Relaxed point defects in Mg2TiO4 (Fd-3m)

Each is one defect in a periodic cell, named by the atoms that it adds and removes. Nearby atoms may have rearranged, and its site needn't be the most stable one. Unless it was free, the lattice is the bulk crystal's, which may come from another functional.

One O vacancy (Mg24O47Ti12), relaxed in r2SCAN:
83
Lattice="8.3783 4.1891 -4.1891 4.1891 -8.3783 -4.1891 -16.7566 20.9457 4.1891" pbc="T T T"
O 8.356 -4.208 -6.27
O 8.389 0.011 -6.295
Mg 10.465 -0.001 -6.282
O 6.298 2.109 -6.268
Mg 8.379 2.091 -6.28
Mg 6.279 4.191 -6.279
Mg 4.187 6.278 -6.281
Ti 7.324 -1.049 -5.237
Ti 3.139 3.14 -5.235
O 4.212 -6.298 -4.164
Mg 2.098 -2.1 -4.186
O 4.177 -2.085 -4.203
O 2.113 -0.019 -4.209
Mg 4.189 -0.002 -4.192
O 6.266 0.015 -4.173
O 4.205 2.078 -4.176
Mg 6.282 2.093 -4.19
O 2.074 4.203 -4.175
O 6.298 4.175 -4.2
O 0.012 6.267 -4.175
Mg 2.091 6.278 -4.188
O 4.168 6.298 -4.204
O 2.105 8.361 -4.213
O -0.019 10.484 -4.213
O -2.081 12.548 -4.205
Ti 1.037 1.037 -3.155
Ti 5.227 5.234 -3.142
Ti 1.049 9.429 -3.148
Ti -3.145 13.608 -3.143
O 2.083 -2.112 -2.103
O -0.016 -0.015 -2.073
O -2.114 2.084 -2.103
O 2.103 2.104 -2.095
Mg 4.186 2.093 -2.103
O -4.215 4.173 -2.081
O 0.012 4.203 -2.111
Mg 2.09 4.186 -2.101
O -2.081 6.297 -2.08
Mg -0.002 6.282 -2.095
O 2.075 6.265 -2.112
O -4.157 8.41 -2.133
Mg -2.092 8.379 -2.101
O -0.012 8.364 -2.085
O -6.274 10.486 -2.079
Mg -4.191 10.473 -2.099
O -2.108 10.46 -2.114
Mg -6.289 12.566 -2.094
O -4.21 12.551 -2.081
O 0.009 12.581 -2.105
O -6.302 14.646 -2.111
O -2.083 14.667 -2.078
Mg -2.097 16.728 -2.095
O -4.167 16.779 -2.107
Mg -4.219 18.849 -2.095
O -6.28 18.865 -2.079
Ti -1.047 3.142 -1.046
Ti -5.168 7.4 -0.976
Ti -9.426 11.522 -1.046
Ti -5.238 15.706 -1.049
Mg -4.193 4.193 -0.001
O -2.108 4.198 0.017
O -4.155 6.247 0.036
Mg -8.376 8.375 -0.001
O -6.322 8.413 0.036
O -8.371 10.46 0.017
Mg -6.292 10.476 0.004
O -4.211 10.491 -0.019
Mg -12.567 12.569 0.004
O -10.488 12.591 0.025
O -6.277 12.556 -0.013
Mg -4.195 12.567 0
Mg -10.477 14.658 -0.033
O -8.406 14.672 -0.019
O -10.464 16.73 -0.018
Mg -8.384 16.752 0.003
O -6.299 16.769 0.007
O -8.369 18.836 0.01
Mg -6.292 18.85 -0.001
O -8.393 23.056 -0.011
Ti -7.34 13.618 1.05
Ti -11.52 17.796 1.05
O -12.586 16.731 2.108
O -12.554 20.961 2.078
